Relaxed structures: ZnTe/MgS on Zn0.5625Cd0.4375Se(110)

Each layer is strained to the substrate's lattice, and an alloy is one quasirandom cell.

Bulk ZnTe, strained in its (110) plane (ZnTe), relaxed in r2SCAN+rVV10:
{"group": "Imm2", "cell": {"a": 4.138, "b": 4.44, "c": 5.852}, "sites": [["Te", "2b", 0, 0.5, 0.2431], ["Zn", "2a", 0, 0, 0.0069]]}

Bulk MgS, strained in its (110) plane (MgS), relaxed in r2SCAN+rVV10:
{"group": "Imm2", "cell": {"a": 3.877, "b": 4.138, "c": 5.852}, "sites": [["Mg", "2b", 0, 0.5, 0.2556], ["S", "2a", 0, 0, 0.4943]]}

A superlattice of the two layers (8 Mg, 8 S, 8 Te and 8 Zn atoms), relaxed in r2SCAN:
32
Lattice="4.138 0 0 0 5.852 0 0 0 33.2684" pbc="T T T"
Zn 4.134 0.185 1.034
Te 2.066 4.466 1.121
Te 4.135 1.559 3.287
Zn 2.066 3.115 3.352
Zn 4.136 0.186 5.517
Te 2.067 4.493 5.563
Te 0 1.564 7.75
Zn 2.069 3.109 7.782
Zn 0.002 0.183 9.969
Te 2.071 4.49 10.004
Te 0.003 1.566 12.192
Zn 2.073 3.112 12.236
Zn 0.004 0.189 14.405
Te 2.073 4.485 14.47
Te 0.003 1.54 16.64
Zn 2.072 3.112 16.726
S 2.071 4.318 18.748
Mg 0.002 5.661 18.806
S 0.001 1.36 20.707
Mg 2.07 2.743 20.652
S 2.069 4.275 22.596
Mg 0 5.677 22.633
Mg 2.068 2.754 24.538
S 4.137 1.352 24.564
S 2.068 4.278 26.474
Mg 4.137 5.68 26.5
S 4.137 1.349 28.441
Mg 2.068 2.751 28.404
S 2.067 4.287 30.328
Mg 4.136 5.668 30.383
Mg 2.067 2.734 32.226
S 4.136 1.393 32.284
